Relaxed point defects in BaSn2S3 (P21/m)

Each is one defect in a periodic cell, named by the atoms that it adds and removes. Nearby atoms may have rearranged, and its site needn't be the most stable one. Unless it was free, the lattice is the bulk crystal's, which may come from another functional.

One interstitial N atom (Ba12NS36Sn24, charge -3), loosely relaxed in r2SCAN+rVV10:
73
Lattice="3.9083 0 11.6356 12.3237 0 0.0153 0 13.5216 0" pbc="T T T"
S 1.391 8.185 0.509
S 1.548 12.079 0.524
S 7.702 12.064 0.544
S 7.595 8.218 0.564
S 7.577 3.354 0.708
S 1.455 3.373 0.752
Sn 5.011 3.343 1.166
Sn 11.267 3.35 1.181
Ba 10.692 7.771 1.439
Ba 4.636 12.428 1.384
Ba 4.508 7.811 1.453
Ba 10.924 12.45 1.485
Sn 8.503 5.029 2.507
Sn 2.243 5.197 2.5
Sn 1.999 10.153 2.492
Sn 8.05 10.2 2.45
Sn 8.595 1.272 2.709
S 6.136 1.072 3.136
S 11.954 9.997 3.196
S 5.738 10.097 3.213
S 6.114 5.67 3.253
S 12.182 5.705 3.312
S 12.48 1.033 3.391
Sn 2.957 1.33 3.58
S 8.854 3.268 4.347
S 2.616 12.049 4.272
S 8.951 12.594 4.329
S 2.777 7.815 4.378
S 8.979 7.754 4.423
S 2.654 3.745 4.504
Sn 6.543 7.408 5.111
Sn 12.72 7.506 5.121
Sn 12.591 12.675 5.053
Sn 5.601 13.198 5.309
Ba 5.796 3.362 5.412
N 4.065 1.165 5.458
Ba 11.961 3.333 5.479
Ba 10.381 10.166 5.994
Ba 4.27 10.065 6.074
Sn 9.527 0.63 6.298
Sn 9.752 6.088 6.323
Sn 3.616 6.028 6.422
S 13.054 0.729 7.033
S 7.094 0.94 7.113
S 7.339 5.796 7.06
S 13.477 5.854 7.123
S 7.387 10.079 7.149
S 13.536 10.014 7.227
Sn 3.203 1.126 7.326
S 4.446 3.94 8.247
S 10.218 7.831 8.192
S 10.087 12.436 8.189
S 10.5 3.429 8.319
S 4.054 7.828 8.286
S 4 12.292 8.272
Sn 7.798 8.278 8.918
Sn 7.706 11.929 8.901
Sn 13.96 8.178 8.95
Sn 13.913 11.824 9.011
Sn 14.484 3.409 9.133
Sn 8.2 3.441 9.175
Ba 11.644 1.028 10.047
Ba 5.462 1.094 10.119
Ba 11.662 5.697 10.124
Ba 5.549 5.802 10.285
Sn 5.11 10.115 10.446
Sn 11.292 10.097 10.443
S 8.708 10.12 10.743
S 14.848 10.108 10.826
S 8.594 1.451 10.995
S 14.795 1.487 11.015
S 8.649 5.317 11.003
S 14.755 5.272 11.038

One interstitial N atom (Ba12NS36Sn24, charge -1), loosely relaxed in r2SCAN+rVV10:
73
Lattice="3.9083 0 11.6356 12.3237 0 0.0153 0 13.5216 0" pbc="T T T"
S 1.416 8.151 0.493
S 7.601 8.231 0.609
S 1.52 12.04 0.59
S 7.724 12.071 0.566
S 1.367 3.409 0.816
S 7.507 3.397 0.832
Sn 4.921 3.41 1.192
Sn 11.152 3.426 1.211
Ba 4.695 12.494 1.329
Ba 4.507 7.836 1.531
Ba 10.752 7.843 1.513
Ba 10.818 12.459 1.537
Sn 8.093 10.138 2.419
Sn 2.004 10.203 2.471
Sn 2.289 5.138 2.584
Sn 8.46 5.177 2.62
Sn 8.441 1.508 2.662
Sn 2.266 1.306 2.977
S 12.024 10.141 3.328
S 5.817 10.18 3.292
S 6.019 1.065 3.358
S 12.055 1.145 3.417
S 6.063 5.713 3.37
S 12.233 5.745 3.368
S 3.174 12.053 4.109
S 2.641 3.409 4.447
S 8.804 3.369 4.416
S 2.836 7.78 4.53
S 8.972 7.793 4.494
S 8.92 12.599 4.485
N 2.323 13.409 4.78
Sn 6.545 7.485 5.185
Sn 12.723 7.534 5.185
Sn 6.435 12.816 5.194
Sn 12.607 13.067 5.399
Ba 5.802 3.392 5.545
Ba 11.923 3.476 5.531
Ba 10.456 10.21 6.103
Ba 4.341 10.087 6.234
Sn 9.654 0.707 6.431
Sn 3.436 0.854 6.427
Sn 3.514 6.039 6.413
Sn 9.7 6.11 6.414
S 7.276 5.817 7.127
S 7.237 0.963 7.161
S 13.414 5.834 7.172
S 13.586 10.13 7.239
S 7.446 10.163 7.218
S 13.358 1.219 7.283
S 3.932 12.536 8.205
S 10.42 3.43 8.348
S 3.991 7.771 8.298
S 10.19 7.857 8.257
S 10.154 12.492 8.298
S 4.243 3.407 8.366
Sn 7.772 8.318 8.98
Sn 13.915 8.289 8.998
Sn 7.75 12.001 8.982
Sn 13.925 11.953 9.036
Sn 8.137 3.444 9.214
Sn 14.289 3.45 9.276
Ba 5.414 1.075 10.178
Ba 11.615 1.095 10.15
Ba 5.462 5.703 10.156
Ba 11.622 5.728 10.159
Sn 5.117 10.088 10.476
Sn 11.277 10.127 10.459
S 8.703 10.127 10.793
S 14.851 10.167 10.813
S 8.555 1.516 11.03
S 14.719 1.483 11.094
S 8.588 5.339 11.057
S 14.741 5.367 11.085

One interstitial N atom (Ba12NS36Sn24, charge +1), loosely relaxed in r2SCAN+rVV10:
73
Lattice="3.9083 0 11.6356 12.3237 0 0.0153 0 13.5216 0" pbc="T T T"
S 7.726 12.073 0.532
S 7.654 8.247 0.601
S 1.569 12.014 0.721
S 1.403 3.38 0.83
S 7.53 3.38 0.83
S 1.582 8.469 0.8
Sn 4.949 3.378 1.205
Sn 11.18 3.446 1.215
Ba 4.734 12.519 1.253
Ba 10.774 12.552 1.416
Ba 4.659 7.768 1.521
Ba 10.711 7.858 1.586
Sn 8.043 10.188 2.423
Sn 8.437 1.499 2.64
Sn 2.351 5.065 2.626
Sn 8.483 5.156 2.637
Sn 1.716 10.173 2.691
Sn 2.253 1.244 2.905
S 6.015 1.033 3.324
S 5.735 10.198 3.253
S 12.064 1.118 3.407
S 6.088 5.668 3.376
S 12.284 5.724 3.355
S 11.763 10.319 3.369
S 3.19 11.885 4.035
S 2.707 8.223 4.166
S 2.657 3.299 4.445
S 8.835 3.329 4.405
S 8.971 7.779 4.502
S 8.866 12.561 4.506
N 2.292 13.197 4.649
Sn 12.735 7.54 5.143
Sn 6.542 7.453 5.181
Sn 6.409 12.793 5.164
Sn 12.534 13.002 5.36
Ba 5.846 3.325 5.48
Ba 11.943 3.45 5.534
Ba 10.408 10.172 6.192
Sn 3.396 0.728 6.346
Ba 4.362 10.017 6.287
Sn 9.624 0.688 6.421
Sn 9.677 6.07 6.413
Sn 3.597 5.883 6.647
S 7.191 0.9 7.147
S 7.233 5.799 7.122
S 13.443 5.908 7.092
S 13.374 1.128 7.238
S 13.608 10.136 7.232
S 7.425 10.147 7.268
S 3.96 12.513 8.214
S 10.423 3.455 8.34
S 4.225 3.686 8.258
S 10.16 7.806 8.273
S 10.145 12.498 8.309
S 4.017 7.727 8.389
Sn 7.77 8.303 9.024
Sn 13.911 8.313 9.017
Sn 7.76 11.997 9.002
Sn 13.934 11.95 9.026
Sn 8.152 3.483 9.222
Sn 14.287 3.517 9.29
Ba 5.461 1.143 10.082
Ba 11.613 1.107 10.119
Ba 11.62 5.741 10.181
Ba 5.502 5.758 10.311
Sn 11.289 10.122 10.435
Sn 5.142 10.218 10.517
S 8.721 10.107 10.801
S 14.881 10.147 10.836
S 8.564 1.53 11.006
S 14.776 1.567 10.992
S 8.609 5.326 11.075
S 14.765 5.406 11.108

One interstitial N atom (Ba12NS36Sn24, charge -2, atomic moments summing to 0.5 μB), loosely relaxed in r2SCAN+rVV10:
73
Lattice="3.9083 0 11.6356 12.3237 0 0.0153 0 13.5216 0" pbc="T T T"
S 1.412 8.148 0.488
S 7.597 8.236 0.616
S 1.513 12.052 0.59
S 7.714 12.078 0.568
S 1.379 3.433 0.777
S 7.504 3.394 0.824
Sn 4.921 3.414 1.187
Sn 11.172 3.395 1.217
Ba 4.683 12.495 1.34
Ba 4.487 7.842 1.53
Ba 10.743 7.82 1.486
Ba 10.816 12.462 1.542
Sn 8.084 10.142 2.431
Sn 1.987 10.24 2.505
Sn 2.278 5.129 2.572
Sn 8.453 5.164 2.6
Sn 8.458 1.478 2.685
Sn 2.286 1.285 2.989
S 11.978 10.097 3.284
S 5.8 10.153 3.274
S 6.022 1.094 3.358
S 12.087 1.12 3.398
S 6.058 5.707 3.37
S 12.225 5.732 3.372
S 3.127 12.07 4.102
S 2.648 3.415 4.44
S 8.804 3.372 4.407
S 2.817 7.779 4.536
S 8.965 7.798 4.497
S 8.901 12.628 4.497
N 2.323 13.446 4.795
Sn 6.541 7.483 5.183
Sn 12.708 7.527 5.185
Sn 6.38 12.865 5.238
Ba 11.933 3.426 5.536
Sn 12.586 13.024 5.463
Ba 5.803 3.378 5.577
Ba 10.478 10.239 6.087
Ba 4.332 10.104 6.218
Sn 9.752 0.726 6.371
Sn 3.455 0.849 6.436
Sn 3.522 6.032 6.407
Sn 9.721 6.106 6.405
S 7.297 5.819 7.117
S 7.18 0.903 7.187
S 13.424 5.83 7.167
S 7.454 10.187 7.217
S 13.379 1.208 7.312
S 13.588 10.076 7.254
S 10.189 7.862 8.249
S 3.92 12.497 8.219
S 4.006 7.774 8.284
S 10.148 12.506 8.285
S 4.262 3.464 8.393
S 10.46 3.47 8.38
Sn 7.776 8.347 8.983
Sn 13.93 8.258 9.017
Sn 13.898 11.95 9.003
Sn 7.738 12.055 8.968
Sn 8.157 3.441 9.198
Sn 14.291 3.448 9.269
Ba 5.408 1.076 10.147
Ba 11.625 1.096 10.14
Ba 5.476 5.726 10.156
Ba 11.642 5.742 10.182
Sn 5.109 10.089 10.484
Sn 11.277 10.127 10.461
S 8.703 10.127 10.798
S 14.842 10.172 10.813
S 8.557 1.514 11.026
S 8.593 5.35 11.047
S 14.724 1.474 11.081
S 14.745 5.345 11.098

One interstitial N atom (Ba12NS36Sn24, atomic moments summing to 0.7 μB), loosely relaxed in r2SCAN+rVV10:
73
Lattice="3.9083 0 11.6356 12.3237 0 0.0153 0 13.5216 0" pbc="T T T"
S 7.615 8.229 0.613
S 1.463 8.26 0.589
S 1.525 12.046 0.602
S 7.725 12.07 0.56
S 1.376 3.391 0.825
S 7.514 3.396 0.839
Sn 4.927 3.41 1.189
Sn 11.158 3.436 1.215
Ba 4.711 12.509 1.283
Ba 4.567 7.809 1.535
Ba 10.73 7.849 1.541
Ba 10.788 12.492 1.511
Sn 8.047 10.155 2.425
Sn 1.906 10.205 2.451
Sn 2.301 5.124 2.593
Sn 8.47 5.181 2.631
Sn 8.437 1.521 2.654
Sn 2.281 1.315 2.939
S 6.009 1.077 3.342
S 5.754 10.198 3.281
S 11.966 10.204 3.333
S 12.084 1.129 3.42
S 6.071 5.698 3.376
S 12.244 5.744 3.363
S 3.238 12.026 4.094
S 2.649 3.388 4.448
S 8.807 3.365 4.419
S 2.824 7.812 4.502
S 8.976 7.788 4.496
S 8.879 12.579 4.502
N 2.358 13.341 4.731
Sn 6.555 7.47 5.192
Sn 12.716 7.525 5.19
Sn 6.409 12.84 5.172
Sn 12.607 13.047 5.383
Ba 5.81 3.389 5.545
Ba 11.925 3.47 5.528
Ba 10.444 10.194 6.124
Ba 4.35 10.058 6.264
Sn 9.642 0.705 6.427
Sn 3.519 6.05 6.406
Sn 9.697 6.101 6.417
Sn 3.413 0.833 6.451
S 7.217 0.93 7.149
S 7.268 5.821 7.132
S 13.417 5.853 7.156
S 13.59 10.132 7.23
S 7.443 10.161 7.233
S 13.353 1.186 7.27
S 3.941 12.535 8.216
S 4.247 3.412 8.348
S 10.422 3.426 8.34
S 3.997 7.754 8.321
S 10.182 7.846 8.267
S 10.152 12.494 8.297
Sn 7.77 8.307 8.992
Sn 13.913 8.29 8.991
Sn 13.922 11.937 9.042
Sn 7.754 12.002 8.989
Sn 8.147 3.451 9.218
Sn 14.303 3.457 9.286
Ba 11.615 1.102 10.146
Ba 5.428 1.091 10.163
Ba 5.47 5.7 10.182
Ba 11.626 5.721 10.16
Sn 5.113 10.135 10.458
Sn 11.278 10.117 10.457
S 8.706 10.116 10.795
S 14.86 10.161 10.827
S 8.559 1.523 11.021
S 14.728 1.498 11.084
S 8.594 5.341 11.052
S 14.755 5.376 11.092

One interstitial Ni atom (Ba12NiS36Sn24, charge +2, atomic moments summing to 1.7 μB), loosely relaxed in r2SCAN+rVV10:
73
Lattice="3.9083 0 11.6356 12.3237 0 0.0153 0 13.5216 0" pbc="T T T"
S 1.505 8.18 0.559
S 7.667 8.208 0.594
S 7.679 12.046 0.617
S 1.508 12.06 0.615
S 1.342 3.438 0.781
S 7.525 3.41 0.864
Sn 11.067 3.415 1.171
Sn 4.963 3.45 1.2
Ba 4.624 7.815 1.484
Ba 10.79 7.788 1.48
Ba 4.659 12.393 1.473
Ba 10.762 12.417 1.515
Sn 2.026 1.454 2.332
Sn 1.927 10.094 2.391
Sn 8.109 10.101 2.428
Sn 2.337 5.179 2.624
Sn 8.42 1.592 2.672
Sn 8.474 5.276 2.659
S 5.832 10.096 3.31
S 11.978 10.08 3.287
S 12.133 1.084 3.385
S 12.274 5.644 3.386
S 6.082 5.725 3.388
S 5.931 1.005 3.495
Ni 3.778 1.321 4.251
S 2.724 3.271 4.413
S 8.881 3.41 4.405
S 2.936 12.702 4.405
S 2.829 7.696 4.487
S 8.993 7.718 4.498
S 8.986 12.606 4.495
Sn 6.558 7.535 5.213
Sn 12.711 7.454 5.215
Sn 12.811 12.822 5.194
Sn 6.588 12.725 5.299
Ba 11.977 3.397 5.597
Ba 5.998 3.494 5.604
Ba 4.264 10.163 6.083
Ba 10.439 10.166 6.092
Sn 3.555 6.077 6.407
Sn 9.739 6.077 6.448
Sn 9.735 0.711 6.455
Sn 3.561 0.948 6.788
S 7.289 0.958 7.16
S 13.435 0.967 7.166
S 13.469 5.781 7.163
S 7.315 5.858 7.182
S 7.422 10.152 7.238
S 13.593 10.175 7.225
S 4.032 7.856 8.244
S 4.201 3.131 8.263
S 10.214 7.861 8.269
S 4.051 12.517 8.267
S 10.215 12.467 8.271
S 10.446 3.355 8.392
Sn 7.808 8.317 8.993
Sn 13.941 8.316 8.978
Sn 7.826 11.974 9.018
Sn 13.926 11.972 9.033
Sn 14.251 3.345 9.285
Sn 8.168 3.372 9.252
Ba 5.523 5.717 10.028
Ba 11.646 5.731 10.133
Ba 5.521 1 10.188
Ba 11.585 1.031 10.224
Sn 5.131 10.108 10.45
Sn 11.309 10.127 10.47
S 8.741 10.131 10.809
S 14.889 10.143 10.801
S 8.601 5.313 11.044
S 14.817 5.272 10.982
S 14.743 1.443 11.093
S 8.565 1.477 11.122

One interstitial Ni atom (Ba12NiS36Sn24, charge +4), loosely relaxed in r2SCAN+rVV10:
73
Lattice="3.9083 0 11.6356 12.3237 0 0.0153 0 13.5216 0" pbc="T T T"
S 1.617 7.924 0.46
S 1.604 11.816 0.734
S 7.629 3.383 0.829
S 7.731 11.964 0.831
S 1.47 3.551 0.879
S 7.903 8.499 0.862
Ba 4.832 7.728 1.102
Sn 5.04 3.396 1.174
Sn 11.135 3.445 1.184
Ba 10.897 7.727 1.343
Ba 4.651 12.493 1.485
Ba 10.822 12.487 1.495
Ni 2.22 7.879 2.54
Sn 2.38 1.675 2.647
Sn 8.474 5.279 2.609
Sn 8.533 1.625 2.68
Sn 2.096 5.328 2.66
Sn 7.764 10.182 2.753
Sn 1.68 10.296 2.756
S 6.128 1.093 3.345
S 12.32 1.105 3.332
S 6.046 5.755 3.275
S 5.443 9.976 3.283
S 11.658 10.073 3.307
S 12.075 5.732 3.463
S 8.766 12.002 4.167
S 2.63 12.078 4.215
S 2.731 3.585 4.345
S 8.807 8.068 4.309
S 8.884 3.492 4.398
S 2.66 7.934 4.651
Sn 6.398 7.527 5.116
Sn 6.459 12.81 5.143
Sn 12.638 12.827 5.162
Ba 5.909 3.445 5.442
Sn 12.534 7.492 5.356
Ba 12.029 3.386 5.49
Sn 9.617 6.24 6.331
Ba 4.28 10.199 6.288
Ba 10.431 10.207 6.255
Sn 3.479 6.052 6.399
Sn 9.756 0.842 6.616
Sn 3.62 0.857 6.624
S 7.276 0.871 7.035
S 13.458 0.872 7.068
S 13.375 5.775 7.147
S 7.246 5.9 7.05
S 7.425 10.183 7.267
S 13.577 10.183 7.326
S 4.256 3.024 8.208
S 10.417 3.042 8.202
S 3.972 7.777 8.264
S 10.199 7.8 8.295
S 4.06 12.56 8.352
S 10.192 12.554 8.35
Sn 7.789 8.337 8.979
Sn 7.776 12.009 9.035
Sn 13.937 8.351 9.074
Sn 13.973 12.015 9.06
Sn 8.166 3.236 9.214
Sn 14.327 3.229 9.245
Ba 5.557 5.601 9.899
Ba 11.728 5.566 9.96
Ba 5.508 0.982 10.305
Ba 11.668 0.989 10.3
Sn 5.214 10.016 10.519
Sn 11.393 10.226 10.556
S 8.8 10.197 10.778
S 14.965 10.153 10.814
S 8.726 5.169 10.878
S 14.859 5.196 10.89
S 8.613 1.433 11.074
S 14.824 1.458 11.133

One interstitial Ni atom (Ba12NiS36Sn24), relaxed in r2SCAN+rVV10:
73
Lattice="3.9083 0 11.6356 12.3237 0 0.0153 0 13.5216 0" pbc="T T T"
S 1.443 8.148 0.511
S 7.63 8.203 0.601
S 1.513 12.007 0.594
S 7.69 12.036 0.598
S 1.362 3.435 0.816
S 7.518 3.406 0.832
Sn 4.954 3.388 1.214
Sn 11.138 3.397 1.214
Ba 4.655 12.417 1.434
Ba 4.566 7.797 1.483
Ba 10.749 7.795 1.479
Ba 10.821 12.446 1.536
Sn 1.958 10.117 2.411
Sn 8.078 10.103 2.432
Sn 2.274 5.25 2.595
Sn 8.468 5.169 2.622
Sn 8.393 1.456 2.705
Sn 2.443 1.558 2.746
S 5.866 1.239 3.225
S 5.799 10.09 3.309
S 11.989 10.08 3.298
S 12.308 1.069 3.388
S 6.07 5.709 3.358
S 12.2 5.724 3.378
S 2.76 12.309 4.324
Ni 4.39 0.187 4.433
S 8.833 3.342 4.411
S 2.683 3.491 4.415
S 2.799 7.734 4.515
S 8.965 7.763 4.503
S 8.858 12.667 4.481
Sn 6.525 7.497 5.182
Sn 12.681 7.491 5.223
Sn 12.737 12.859 5.23
Sn 6.51 12.722 5.441
Ba 5.853 3.417 5.514
Ba 11.99 3.397 5.524
Ba 4.228 10.147 6.14
Ba 10.416 10.194 6.078
Sn 3.524 6.064 6.399
Sn 9.692 6.067 6.399
Sn 9.724 0.729 6.472
Sn 3.619 0.917 6.69
S 13.469 0.98 7.131
S 7.275 5.809 7.136
S 7.274 0.96 7.196
S 13.43 5.791 7.168
S 7.398 10.205 7.214
S 13.561 10.152 7.261
S 10.179 7.854 8.231
S 4.232 3.204 8.32
S 10.443 3.333 8.344
S 4.001 7.822 8.269
S 4.039 12.513 8.326
S 10.194 12.467 8.287
Sn 7.772 8.308 8.955
Sn 13.924 8.297 8.997
Sn 7.803 11.987 9.043
Sn 13.947 11.98 9.046
Sn 8.162 3.399 9.239
Sn 14.278 3.355 9.283
Ba 5.488 5.674 10.078
Ba 11.623 5.705 10.115
Ba 11.608 1.046 10.204
Ba 5.479 1.043 10.294
Sn 5.119 10.085 10.445
Sn 11.297 10.104 10.463
S 8.719 10.1 10.79
S 14.863 10.153 10.818
S 8.603 5.329 10.996
S 14.758 5.274 11.021
S 14.723 1.442 11.108
S 8.582 1.476 11.068

One interstitial Ni atom (Ba12NiS36Sn24, charge -2), relaxed in r2SCAN+rVV10:
73
Lattice="3.9083 0 11.6356 12.3237 0 0.0153 0 13.5216 0" pbc="T T T"
S 1.428 8.183 0.538
S 1.504 12.028 0.586
S 7.679 12.049 0.581
S 7.662 8.236 0.651
S 7.532 3.38 0.778
S 1.389 3.464 0.763
Sn 4.964 3.346 1.215
Sn 11.186 3.392 1.198
Ba 4.657 12.385 1.367
Ba 4.572 7.796 1.525
Ba 10.739 7.805 1.503
Ba 10.817 12.476 1.51
Sn 1.937 10.134 2.431
Sn 8.483 5.095 2.549
Sn 2.266 5.221 2.511
Sn 8.057 10.144 2.48
Sn 8.327 1.315 2.755
Sn 2.61 1.44 2.884
S 5.803 1.24 3.131
S 6.123 5.704 3.317
S 5.776 10.12 3.328
S 11.949 10.12 3.29
S 12.384 1.035 3.387
S 12.212 5.732 3.369
S 8.824 3.303 4.351
S 2.67 3.512 4.386
S 2.783 12.261 4.396
Ni 4.479 0.128 4.502
S 2.798 7.791 4.529
S 8.979 7.764 4.483
S 8.737 12.75 4.582
Sn 6.551 7.482 5.203
Sn 12.69 7.486 5.228
Sn 12.717 12.812 5.225
Ba 5.802 3.435 5.419
Ba 11.985 3.385 5.488
Sn 6.512 12.854 5.905
Ba 10.373 10.184 6.103
Ba 4.285 10.158 6.17
Sn 9.713 6.025 6.369
Sn 3.548 6.088 6.384
Sn 9.728 0.801 6.466
Sn 3.563 0.937 6.632
S 13.395 0.96 7.126
S 7.302 5.753 7.093
S 13.447 5.776 7.137
S 7.361 1.437 7.228
S 7.427 9.732 7.252
S 13.568 10.141 7.273
S 10.28 7.768 8.221
S 9.99 12.49 8.237
S 4.271 3.313 8.335
S 10.473 3.426 8.349
S 3.999 7.816 8.269
S 3.957 12.55 8.342
Sn 7.452 11.941 8.523
Sn 13.934 8.307 9.033
Sn 7.919 8.106 9.139
Sn 13.892 11.975 9.054
Sn 8.177 3.455 9.241
Sn 14.308 3.402 9.265
Ba 11.584 1.041 10.135
Ba 5.527 5.701 10.099
Ba 11.646 5.716 10.174
Ba 5.517 1.067 10.259
Sn 5.173 10.121 10.438
Sn 11.2 10.092 10.482
S 8.68 10 10.837
S 14.866 10.166 10.81
S 8.601 1.483 11.023
S 14.778 5.302 11.027
S 14.744 1.456 11.074
S 8.65 5.393 11.056

One interstitial Ni atom (Ba12NiS36Sn24, charge -1, atomic moments summing to 0.6 μB), loosely relaxed in r2SCAN+rVV10:
73
Lattice="3.9083 0 11.6356 12.3237 0 0.0153 0 13.5216 0" pbc="T T T"
S 1.423 8.17 0.527
S 7.634 8.245 0.606
S 1.511 12.019 0.575
S 7.683 12.049 0.584
S 1.379 3.431 0.798
S 7.529 3.384 0.797
Sn 4.966 3.364 1.217
Sn 11.159 3.394 1.213
Ba 4.662 12.405 1.418
Ba 4.564 7.814 1.476
Ba 10.73 7.806 1.5
Ba 10.816 12.465 1.513
Sn 1.946 10.129 2.416
Sn 2.279 5.227 2.547
Sn 8.051 10.134 2.453
Sn 8.473 5.122 2.572
Sn 8.347 1.363 2.748
Sn 2.511 1.5 2.806
S 5.825 1.251 3.177
S 6.096 5.719 3.315
S 5.776 10.091 3.321
S 11.967 10.118 3.292
S 12.337 1.048 3.382
S 12.213 5.731 3.366
S 8.831 3.326 4.374
S 2.678 3.499 4.399
S 2.797 12.301 4.362
Ni 4.476 0.148 4.493
S 2.8 7.766 4.517
S 8.98 7.757 4.481
S 8.763 12.732 4.566
Sn 6.548 7.488 5.188
Sn 12.688 7.487 5.218
Sn 12.744 12.843 5.229
Ba 5.824 3.443 5.446
Ba 11.989 3.389 5.498
Sn 6.515 12.808 5.821
Ba 10.388 10.181 6.09
Ba 4.263 10.153 6.164
Sn 9.711 6.04 6.372
Sn 3.546 6.082 6.386
Sn 9.73 0.788 6.469
Sn 3.592 0.942 6.67
S 13.432 0.98 7.134
S 7.299 5.78 7.118
S 13.445 5.791 7.145
S 7.339 1.313 7.232
S 7.413 9.848 7.226
S 13.561 10.143 7.263
S 10.264 7.786 8.225
S 10.08 12.477 8.247
S 4.243 3.257 8.32
S 10.45 3.393 8.346
S 4.004 7.81 8.273
S 3.987 12.537 8.342
Sn 7.63 11.88 8.776
Sn 7.874 8.123 9.048
Sn 13.928 8.296 9.008
Sn 13.912 11.966 9.053
Sn 8.162 3.433 9.246
Sn 14.291 3.385 9.283
Ba 5.504 5.674 10.103
Ba 11.589 1.043 10.164
Ba 11.631 5.707 10.159
Ba 5.508 1.057 10.262
Sn 5.133 10.09 10.439
Sn 11.242 10.119 10.453
S 8.673 10.098 10.753
S 14.86 10.154 10.817
S 8.59 1.475 11.043
S 14.77 5.292 11.034
S 8.626 5.369 11.039
S 14.733 1.454 11.09

One interstitial Ni atom (Ba12NiS36Sn24, charge +1, atomic moments summing to 0.8 μB), loosely relaxed in r2SCAN+rVV10:
73
Lattice="3.9083 0 11.6356 12.3237 0 0.0153 0 13.5216 0" pbc="T T T"
S 1.46 8.146 0.5
S 7.634 8.201 0.592
S 1.507 12.01 0.614
S 7.681 12.031 0.609
S 1.386 3.402 0.836
S 7.533 3.412 0.832
Sn 4.97 3.419 1.212
Sn 11.144 3.379 1.205
Ba 10.755 7.794 1.449
Ba 4.639 12.384 1.421
Ba 4.579 7.811 1.466
Ba 10.809 12.427 1.533
Sn 1.943 10.085 2.398
Sn 8.077 10.094 2.432
Sn 8.474 5.192 2.613
Sn 2.272 5.301 2.614
Sn 8.453 1.485 2.709
Sn 2.398 1.641 2.729
S 5.912 1.217 3.243
S 6.076 5.726 3.349
S 5.794 10.096 3.311
S 11.976 10.062 3.288
S 12.298 1.081 3.38
S 12.191 5.73 3.373
S 8.843 3.365 4.409
S 2.676 3.534 4.429
S 2.786 12.328 4.39
Ni 4.365 0.299 4.478
S 2.79 7.709 4.524
S 8.962 7.747 4.503
S 8.89 12.673 4.471
Sn 6.526 7.502 5.189
Sn 12.656 7.496 5.225
Sn 12.731 12.852 5.205
Sn 6.548 12.721 5.404
Ba 11.978 3.412 5.532
Ba 5.874 3.454 5.5
Ba 10.408 10.182 6.078
Ba 4.239 10.127 6.153
Sn 3.529 6.061 6.412
Sn 9.687 6.078 6.412
Sn 9.728 0.749 6.477
Sn 3.546 0.921 6.756
S 13.428 0.972 7.133
S 7.269 5.81 7.145
S 7.261 0.952 7.17
S 13.431 5.805 7.173
S 7.394 10.225 7.207
S 13.561 10.142 7.255
S 4.198 3.057 8.232
S 10.173 7.864 8.24
S 4.006 7.82 8.285
S 4.039 12.533 8.313
S 10.191 12.476 8.276
S 10.435 3.304 8.357
Sn 7.768 8.322 8.95
Sn 13.925 8.295 8.999
Sn 7.806 11.993 9.041
Sn 13.927 11.962 9.041
Sn 14.255 3.315 9.286
Sn 8.161 3.371 9.259
Ba 5.511 5.664 10.061
Ba 11.625 5.703 10.099
Ba 11.59 1.026 10.235
Ba 5.493 1.016 10.304
Sn 5.126 10.097 10.448
Sn 11.303 10.108 10.461
S 8.724 10.108 10.779
S 14.874 10.165 10.811
S 14.808 5.229 10.979
S 8.605 5.32 10.994
S 14.727 1.426 11.104
S 8.576 1.465 11.106

One interstitial Ni atom (Ba12NiS36Sn24, charge +3, atomic moments summing to 0.8 μB), loosely relaxed in r2SCAN+rVV10:
73
Lattice="3.9083 0 11.6356 12.3237 0 0.0153 0 13.5216 0" pbc="T T T"
S 1.533 8.21 0.56
S 7.693 8.229 0.595
S 7.686 12.045 0.641
S 1.526 12.092 0.659
S 1.38 3.393 0.794
S 7.548 3.409 0.853
Sn 11.084 3.394 1.159
Sn 4.985 3.452 1.212
Ba 4.654 7.843 1.455
Ba 10.81 7.785 1.461
Ba 4.652 12.417 1.495
Ba 10.768 12.421 1.504
Sn 2.043 1.545 2.422
Sn 1.914 10.116 2.416
Sn 8.099 10.105 2.448
Sn 2.374 5.222 2.649
Sn 8.496 5.272 2.649
Sn 8.392 1.589 2.682
S 5.815 10.099 3.319
S 11.954 10.078 3.28
S 12.141 1.067 3.398
S 6.096 5.743 3.367
S 12.294 5.651 3.381
S 5.908 1.032 3.51
Ni 3.716 1.245 4.31
S 2.753 3.285 4.442
S 8.883 3.417 4.4
S 2.85 7.662 4.487
S 9.012 7.701 4.489
S 9.002 12.616 4.484
S 2.961 12.682 4.509
Sn 6.58 7.533 5.196
Sn 12.716 7.456 5.209
Sn 12.781 12.774 5.168
Sn 6.597 12.733 5.264
Ba 11.967 3.411 5.579
Ba 5.993 3.502 5.566
Ba 4.283 10.141 6.107
Ba 10.427 10.141 6.092
Sn 3.573 6.075 6.434
Sn 9.692 0.733 6.46
Sn 9.728 6.08 6.464
Sn 3.386 0.948 6.764
S 7.244 0.946 7.142
S 13.302 0.937 7.16
S 13.476 5.794 7.168
S 7.307 5.867 7.185
S 7.426 10.154 7.233
S 13.595 10.157 7.214
S 4.159 3.016 8.14
S 10.205 12.479 8.245
S 4.03 12.572 8.191
S 4.048 7.853 8.269
S 10.226 7.86 8.276
S 10.453 3.349 8.388
Sn 7.822 8.332 8.989
Sn 13.956 8.319 8.985
Sn 13.912 11.941 9.028
Sn 7.822 11.982 9.009
Sn 14.24 3.32 9.272
Sn 8.184 3.367 9.267
Ba 5.556 5.723 10.04
Ba 11.653 5.728 10.136
Ba 5.521 0.991 10.172
Ba 11.564 1.018 10.235
Sn 5.155 10.147 10.467
Sn 11.312 10.145 10.479
S 8.745 10.159 10.8
S 14.912 10.164 10.799
S 14.869 5.224 10.94
S 8.612 5.308 11.035
S 14.743 1.434 11.076
S 8.555 1.476 11.13
